RbScF2BrCl (I4/mmm)

This crystal was built from RbScF2Cl2 (P4/mmm; itself a constructed crystal) by replacing 50% of the Cl by Br in an ordered pattern.

How was it computed?
r2SCAN: meta-GGA DFT, gave the structure
HSE06: hybrid DFT, relaxed for itself
PBEsol: plane-wave DFT, relaxed for itself

Computing times, on virtual CPUs of a shared AMD EPYC server
Method | k-points | One run
r2SCAN | 5×5×5 | 57 s on 1 CPU
PBEsol | 5×5×5 | 35 s on 1 CPU
r2SCAN+D3(BJ) | 5×5×5 | 42 s on 1 CPU
DD-RSH-CAM | 3×3×3 | 2 min on 1 CPU
HSE06 | 3×3×3 | 67 s on 1 CPU
One run is the wall time to compute the 12-atom cell from scratch, at fixed geometry with those k-points, plus any analysis of its bands, orbitals and charges, which differs between methods. One run of DD-RSH-CAM leaves out the run for its permittivity. Semilocal runs correct the energies, forces and stresses of HSE06 for a coarse k-mesh, and a single run's time leaves them out.

The formation energy's elemental references include the Br2 molecule. The HSE06 k-mesh is coarse, which can put its gap about 0.05 eV off.

Where are the atoms?
data_RbScF2BrCl
_symmetry_space_group_name_H-M 'I4/mmm'
_symmetry_Int_Tables_number 139
_cell_length_a 5.742
_cell_length_b 5.742
_cell_length_c 17.702
_cell_angle_alpha 90
_cell_angle_beta 90
_cell_angle_gamma 90
loop_
_atom_site_label
_atom_site_fract_x
_atom_site_fract_y
_atom_site_fract_z
F1 0.2505 0.2505 0
Br1 0 0 0.3511
Cl1 0 0 0.1417
Sc1 0 0 0.5
Sc2 0 0 0
Rb1 0 0.5 0.25

What does the calculation predict?
Property | Method and value
Band gap (eV) | r2SCAN gives 4.41, HSE06 gives 5.61, PBEsol gives 3.96
Formation energy (eV/atom) | r2SCAN gives −3.141, HSE06 gives −3.027, PBEsol gives −2.876
Volume per atom (Å³) | r2SCAN gives 24.32, HSE06 gives 24.55, PBEsol gives 23.81
Mean static permittivity | r2SCAN gives 7.1, PBEsol gives 8.0

In r2SCAN the gap is nearly direct in this ordered cell; the valence edge is mainly Br p and Cl p; the conduction edge is mainly Sc d. The hybrid DD-RSH-CAM in a DFT program disagrees on the band gap, giving 8.39 eV.

What is known of its stability?
At 0 K, r2SCAN finds no imaginary vibration at the zone centre. Its r2SCAN energy of mixing from RbScF2Cl2 and RbScF2Br2 in the P4/mmm structure is +5 meV/atom.